Relaxed surfaces of NbZr3C4 (Pm-3m)

Miller indices refer to the conventional cell with roughly a = 4.7 Å. A slab's termination, or an adsorbate's site, needn't be the most stable one. Unless it was free, the lattice is the bulk crystal's, which may come from another functional.

A (100) slab (12 C, 3 Nb and 9 Zr atoms), relaxed in r2SCAN with the first 8 atoms held:
24
Lattice="4.6486 0 0 0 4.6486 0 0 0 26.6215" pbc="T T F"
Nb 0 0 12.149
C 2.324 0 12.149
C 0 2.324 12.149
Zr 2.324 2.324 12.149
C 0 0 14.473
Zr 2.324 0 14.473
Zr 0 2.324 14.473
C 2.324 2.324 14.473
C 2.324 0 7.505
C 0 2.324 7.505
Zr 2.324 2.324 7.542
Nb 0 0 7.692
C 0 0 9.762
C 2.324 2.324 9.78
Zr 2.324 0 9.856
Zr 0 2.324 9.856
Nb 0 0 16.779
C 2.324 0 16.823
C 0 2.324 16.823
Zr 2.324 2.324 16.773
C 0 0 19.004
Zr 2.324 0 19.039
Zr 0 2.324 19.039
C 2.324 2.324 19.135
